Relaxed structures from a DFT study of one NO molecule in borophosphosilicate glass with three B and two P to 14 Si (modelled as Si28B6P4O75)

They can include metastable forms, forms that only their symmetry keeps from distorting, and reference structures, such as a clean host or a free molecule. Many lattices were held, and may come from another functional. Learned potentials proposed many of the starting structures, and made any amorphous part.

A cell of the film with one added NO (6 B, 1 N, 76 O, 4 P and 28 Si atoms, net moment 1 μB), relaxed in r2SCAN+rVV10:
115
Lattice="11.787 -0.1262 0.1582 -0.1263 11.8653 0.0899 0.1592 0.0905 11.5547" pbc="T T T"
Si 3.947 11.689 0.242
Si 10.933 9.627 0.26
Si 5.195 2.687 0.49
O 9.702 10.63 0.498
O 4.934 1.12 0.569
O 8.348 0.901 0.811
O 1.646 3.436 0.912
O 8.479 3.253 1.174
Si 5.638 7.268 1.335
O 3.861 10.688 1.499
B 8.627 1.952 1.629
O 4.601 8.443 1.648
O 11.264 8.818 1.604
O 0.03 0.185 1.877
O 5.045 5.845 1.889
O 5.456 3.381 1.956
O 7.075 7.622 1.955
B 4.187 9.603 2.247
P 2.251 3.156 2.339
O 2.938 1.888 2.492
O 3.224 4.411 2.562
P 4.815 4.569 2.751
B 8.13 7.367 2.768
O 8.977 1.774 2.918
B 11.491 8.805 2.924
O 8.54 6.09 2.976
O 1.066 3.421 3.296
O 0.07 7.761 3.343
O 8.789 8.417 3.383
O 8.349 11.042 3.541
P 11.664 11.482 3.512
O 4.05 9.669 3.615
O 10.428 4.374 3.664
O 11.403 9.939 3.737
Si 9.089 0.575 3.989
O 5.258 4.645 4.128
O 1.188 11.857 4.148
Si 9.299 5.408 4.23
O 6.522 9.225 4.213
Si 8.084 9.604 4.236
O 10.679 0.297 4.31
Si 0.032 4.21 4.278
O 3.171 6.812 4.288
O 0.679 5.623 4.743
Si 11.672 6.924 4.94
Si 5.086 9.558 4.85
O 10.109 6.519 5.116
O 8.222 4.669 5.155
N 3.298 6.034 5.15
O 8.342 1.061 5.304
Si 1.767 0.039 5.629
O 3.258 0.642 5.72
O 11.483 3.154 5.708
O 5.203 10.939 5.654
O 8.602 9.727 5.767
O 0.401 8.02 5.937
O 4.722 8.425 5.93
O 5.815 1.514 6.152
Si 4.72 0.343 6.345
O 1.53 10.414 6.318
O 0.751 1.021 6.381
Si 7.395 1.47 6.542
Si 7.764 4.466 6.689
Si 0.415 2.541 6.79
O 6.261 5.024 6.898
Si 1.181 8.981 6.975
B 8.535 9.105 6.989
O 7.836 2.91 7.071
O 1.79 3.33 7.096
O 8.526 7.75 7.072
O 2.55 8.25 7.388
Si 4.156 8.204 7.425
O 7.617 0.364 7.691
O 8.774 5.247 7.67
O 4.565 0.05 7.929
O 4.632 6.793 7.986
O 4.017 4.236 8.081
Si 5.22 5.306 8.083
O 8.488 9.82 8.145
O 10.228 -0.011 8.308
O 11.289 2.366 8.283
Si 2.437 4.081 8.346
Si 8.94 6.723 8.267
O 0.23 9.136 8.274
O 4.721 9.341 8.437
O 1.725 5.536 8.585
Si 8.565 11.365 8.608
O 10.469 6.908 8.728
Si 4.171 10.718 9.074
Si 11.159 1.013 9.173
O 0.878 0.595 9.254
O 2.566 10.585 9.301
O 5.982 5.217 9.513
O 7.957 6.974 9.535
Si 11.459 7.916 9.5
O 2.188 3.253 9.745
B 1.655 6.129 9.824
O 0.907 7.237 10.022
O 8.959 3.517 10.166
O 8.208 11.503 10.182
Si 1.616 11.477 10.278
Si 6.885 6.185 10.428
O 4.83 11.055 10.518
O 10.469 1.118 10.633
O 10.64 8.657 10.671
O 2.343 5.572 10.895
Si 2.628 3.984 11.122
O 0.655 10.521 11.121
O 2.757 0.385 11.203
O 6.722 2.947 11.189
Si 9.325 0.15 11.269
P 8.08 3.73 11.3
O 5.976 7.197 11.292
O 4.183 3.651 11.376
O 7.641 5.221 11.537

A cell of the film with one added NO (6 B, 1 N, 76 O, 4 P and 28 Si atoms, net moment 1 μB), relaxed in r2SCAN+rVV10:
115
Lattice="11.787 -0.1262 0.1582 -0.1263 11.8653 0.0899 0.1592 0.0905 11.5547" pbc="T T T"
Si 10.922 9.633 0.242
Si 3.951 11.701 0.232
O 4.941 1.136 0.539
Si 5.193 2.706 0.481
O 9.69 10.635 0.482
O 8.334 0.911 0.788
O 1.664 3.511 0.947
O 8.475 3.261 1.166
Si 5.623 7.274 1.319
O 3.876 10.711 1.499
B 8.614 1.956 1.612
O 4.591 8.457 1.617
O 11.244 8.824 1.587
O 4.984 5.84 1.793
O 11.806 0.069 2.018
O 5.451 3.388 1.951
O 7.039 7.589 1.998
B 4.18 9.609 2.23
O 2.957 1.884 2.441
P 2.274 3.161 2.356
O 3.244 4.4 2.667
P 4.845 4.604 2.736
B 8.115 7.344 2.785
O 8.956 1.768 2.901
B 11.485 8.815 2.905
O 8.556 6.074 2.972
O 1.084 3.371 3.322
O 0.079 7.776 3.319
O 8.769 8.402 3.393
O 8.336 11.032 3.529
P 11.652 11.491 3.494
O 4.031 9.649 3.599
O 10.431 4.343 3.655
O 11.394 9.949 3.719
Si 9.074 0.569 3.971
O 5.389 4.749 4.066
O 1.176 11.87 4.132
Si 9.314 5.39 4.225
O 6.505 9.228 4.222
Si 8.069 9.599 4.234
O 10.665 0.303 4.292
Si 0.042 4.199 4.263
O 0.709 5.622 4.664
N 3.193 6.529 4.749
Si 5.06 9.548 4.84
Si 11.699 6.92 4.908
O 10.141 6.497 5.099
O 8.236 4.665 5.16
O 8.328 1.057 5.286
Si 1.754 0.046 5.613
O 3.288 5.77 5.627
O 3.245 0.651 5.71
O 11.498 3.189 5.727
O 5.164 10.92 5.659
O 8.593 9.731 5.762
O 0.419 8.005 5.92
O 4.675 8.404 5.907
O 5.806 1.502 6.135
Si 4.703 0.341 6.338
O 1.52 10.416 6.294
O 0.742 1.031 6.367
Si 7.385 1.462 6.528
Si 7.764 4.458 6.688
Si 0.424 2.55 6.795
O 6.259 5.011 6.909
Si 1.176 8.983 6.957
B 8.545 9.101 6.98
O 7.828 2.899 7.065
O 1.809 3.319 7.117
O 8.549 7.745 7.054
Si 4.146 8.212 7.426
O 2.542 8.27 7.41
O 7.608 0.347 7.669
O 8.773 5.24 7.67
O 4.551 0.058 7.924
O 4.624 6.792 7.964
O 4.024 4.234 8.132
Si 5.224 5.309 8.095
O 8.5 9.813 8.139
O 0.21 9.148 8.245
O 10.223 -0.003 8.293
O 11.293 2.372 8.284
Si 8.957 6.719 8.253
Si 2.438 4.086 8.368
O 4.732 9.351 8.421
O 1.726 5.545 8.584
Si 8.564 11.362 8.592
O 10.486 6.897 8.714
Si 4.17 10.722 9.068
O 0.877 0.592 9.242
Si 11.158 1.014 9.164
O 2.566 10.579 9.298
O 5.991 5.251 9.521
O 7.982 6.989 9.522
Si 11.46 7.927 9.48
O 2.166 3.276 9.774
B 1.663 6.154 9.815
O 0.918 7.267 10.005
O 8.961 3.535 10.16
O 8.202 11.508 10.164
Si 1.615 11.477 10.27
Si 6.91 6.215 10.424
O 4.831 11.056 10.51
O 10.466 1.12 10.621
O 10.634 8.665 10.649
O 2.356 5.609 10.89
Si 2.63 4.023 11.136
O 0.648 10.526 11.112
O 2.758 0.385 11.193
O 6.718 2.979 11.177
Si 9.316 0.156 11.252
P 8.081 3.75 11.293
O 6.016 7.247 11.279
O 4.182 3.675 11.375
O 7.657 5.245 11.535

A cell of the film with one added NO (6 B, 1 N, 76 O, 4 P and 28 Si atoms, net moment 1 μB), relaxed in r2SCAN+rVV10:
115
Lattice="11.787 -0.1262 0.1582 -0.1263 11.8653 0.0899 0.1592 0.0905 11.5547" pbc="T T T"
Si 3.934 11.74 0.234
Si 10.917 9.663 0.283
O 4.907 1.196 0.507
Si 5.148 2.77 0.483
O 9.694 10.674 0.538
O 8.325 0.952 0.796
O 1.586 3.494 0.93
O 8.409 3.292 1.229
Si 5.599 7.34 1.351
O 3.842 10.799 1.537
B 8.591 1.981 1.645
O 4.605 8.559 1.636
O 11.248 8.85 1.624
O 4.906 5.938 1.843
O 0.05 0.213 1.898
O 5.392 3.493 1.942
O 7.021 7.604 2.038
P 2.218 3.187 2.338
B 4.176 9.7 2.257
O 2.937 1.928 2.421
O 3.149 4.461 2.599
P 4.739 4.677 2.746
B 8.092 7.354 2.831
O 8.975 1.773 2.921
B 11.493 8.835 2.942
O 5.982 0.645 3.026
O 8.529 6.084 3.023
O 1.048 3.374 3.329
O 0.074 7.787 3.35
O 8.748 8.405 3.444
P 11.675 11.511 3.533
O 4.025 9.736 3.624
O 8.379 11.029 3.556
N 5.216 1.242 3.676
O 10.44 4.386 3.676
O 11.419 9.967 3.758
Si 9.09 0.577 3.994
O 1.324 0.026 4.085
O 5.196 4.805 4.112
O 10.683 0.325 4.325
Si 0.047 4.233 4.29
Si 9.31 5.407 4.265
O 6.49 9.271 4.265
Si 8.06 9.615 4.274
O 0.747 5.644 4.7
Si 11.707 6.929 4.94
Si 5.037 9.576 4.874
O 10.15 6.503 5.141
O 8.241 4.666 5.202
O 8.308 1.054 5.297
Si 1.749 0.068 5.666
O 11.475 3.219 5.745
O 3.234 0.671 5.806
O 8.581 9.745 5.804
O 5.146 10.908 5.76
O 0.408 8.033 5.943
O 4.59 8.399 5.876
O 5.814 1.503 6.225
O 1.507 10.438 6.341
Si 4.697 0.347 6.415
O 0.716 1.055 6.387
Si 7.405 1.451 6.571
Si 7.776 4.445 6.732
Si 0.399 2.575 6.81
O 6.262 4.967 6.952
Si 1.152 9.004 6.995
B 8.531 9.099 7.012
O 7.872 2.885 7.1
O 1.783 3.351 7.118
O 8.505 7.742 7.072
Si 4.109 8.206 7.41
O 2.506 8.268 7.447
O 7.63 0.326 7.697
O 8.767 5.245 7.717
O 4.602 6.781 7.917
O 4.551 0.067 8.001
O 3.997 4.243 8.137
Si 5.206 5.309 8.107
O 8.519 9.796 8.183
O 10.232 -0.006 8.317
O 11.274 2.388 8.303
Si 8.924 6.733 8.284
O 0.176 9.179 8.273
Si 2.41 4.109 8.373
O 4.708 9.338 8.416
O 1.707 5.573 8.59
Si 8.581 11.347 8.629
O 10.448 6.936 8.747
Si 4.159 10.698 9.102
O 0.877 0.598 9.238
Si 11.158 1.024 9.179
O 2.552 10.56 9.325
O 7.944 7.009 9.547
Si 11.425 7.962 9.511
O 5.941 5.294 9.553
O 2.119 3.293 9.769
B 1.622 6.176 9.825
O 0.884 7.291 10.016
O 8.956 3.573 10.235
O 8.217 11.505 10.198
Si 1.606 11.485 10.276
Si 6.869 6.249 10.457
O 10.471 1.134 10.639
O 4.813 11.028 10.552
O 10.614 8.701 10.689
O 2.289 5.621 10.908
Si 2.567 4.035 11.136
O 0.638 10.554 11.139
O 2.747 0.417 11.178
O 6.683 3.032 11.194
Si 9.319 0.181 11.284
P 8.049 3.791 11.346
O 5.987 7.291 11.313
O 4.124 3.716 11.372
O 7.617 5.287 11.574

A cell of the film with one added NO (6 B, 1 N, 76 O, 4 P and 28 Si atoms, net moment 1 μB), relaxed in r2SCAN+rVV10:
115
Lattice="11.787 -0.1262 0.1582 -0.1263 11.8653 0.0899 0.1592 0.0905 11.5547" pbc="T T T"
Si 3.968 11.657 0.199
O 4.95 1.1 0.51
Si 5.23 2.665 0.472
O 9.687 10.558 0.459
O 8.336 0.841 0.798
O 1.711 3.484 0.997
O 8.509 3.199 1.148
Si 5.669 7.25 1.255
O 3.902 10.677 1.475
B 8.63 1.897 1.607
O 4.983 5.801 1.62
O 4.635 8.429 1.56
O 11.241 8.758 1.565
O 0.043 0.146 1.839
O 5.508 3.36 1.942
O 7.055 7.496 2.011
B 4.196 9.562 2.189
P 2.342 3.146 2.398
O 3.029 1.872 2.488
P 4.91 4.628 2.644
O 3.32 4.393 2.659
B 8.138 7.274 2.796
O 8.969 1.719 2.899
B 11.486 8.759 2.883
O 8.62 6.016 2.969
O 0.071 7.72 3.302
O 1.167 3.366 3.373
O 8.763 8.342 3.413
O 8.362 10.978 3.519
P 11.673 11.438 3.472
O 4.009 9.567 3.554
O 10.507 4.305 3.691
O 11.405 9.897 3.69
O 5.511 4.91 3.933
Si 9.097 0.515 3.963
O 1.196 11.806 4.115
Si 9.359 5.335 4.234
O 6.486 9.213 4.176
Si 8.054 9.553 4.226
O 10.69 0.253 4.272
Si 0.122 4.196 4.309
O 0.776 5.63 4.7
Si 5.033 9.483 4.804
Si 11.717 6.898 4.91
O 8.264 4.603 5.148
O 10.17 6.446 5.122
O 8.359 0.994 5.287
O 3.268 4.351 5.429
N 3.533 5.485 5.448
O 5.098 10.858 5.624
O 3.241 0.66 5.695
Si 1.641 11.877 5.688
O 11.582 3.196 5.778
O 8.545 9.688 5.765
O 0.418 8.028 5.888
O 4.673 8.324 5.86
O 5.826 1.432 6.097
Si 4.694 0.298 6.308
O 0.714 0.962 6.34
O 1.592 10.385 6.299
Si 7.4 1.397 6.515
Si 7.778 4.397 6.674
Si 0.436 2.473 6.827
O 6.266 4.937 6.898
Si 1.207 8.955 6.946
O 8.555 7.687 7.033
B 8.52 9.043 6.975
O 7.836 2.837 7.051
O 1.841 3.145 7.238
Si 4.155 8.139 7.382
O 2.548 8.177 7.371
O 8.795 5.18 7.647
O 7.609 0.289 7.665
O 4.547 0.019 7.896
O 4.65 6.743 7.971
Si 5.247 5.259 8.099
O 8.466 9.743 8.142
O 4.053 4.175 8.194
Si 9.005 6.66 8.216
O 0.251 9.119 8.24
O 11.254 2.288 8.277
Si 2.47 3.98 8.437
O 4.721 9.306 8.364
O 10.089 11.766 8.399
O 1.74 5.439 8.598
O 10.545 6.851 8.641
Si 8.546 11.29 8.598
Si 4.171 10.672 9.031
O 0.87 0.535 9.238
Si 11.142 0.936 9.166
O 2.569 10.529 9.277
Si 11.495 7.875 9.447
O 6.05 5.221 9.506
O 8.076 6.926 9.515
B 1.683 6.087 9.811
O 2.195 3.2 9.852
O 0.95 7.21 9.972
O 8.992 3.498 10.144
O 8.179 11.447 10.168
Si 1.619 11.42 10.257
Si 6.979 6.178 10.403
O 4.838 11.011 10.473
O 10.451 1.052 10.622
O 10.654 8.593 10.619
O 2.374 5.567 10.9
O 0.655 10.465 11.1
O 2.765 0.328 11.177
O 6.751 2.928 11.162
Si 2.664 3.991 11.182
O 6.117 7.263 11.225
Si 9.304 0.085 11.252
P 8.114 3.703 11.281
O 4.222 3.658 11.394
O 7.687 5.197 11.532
Si 11.086 9.653 11.771
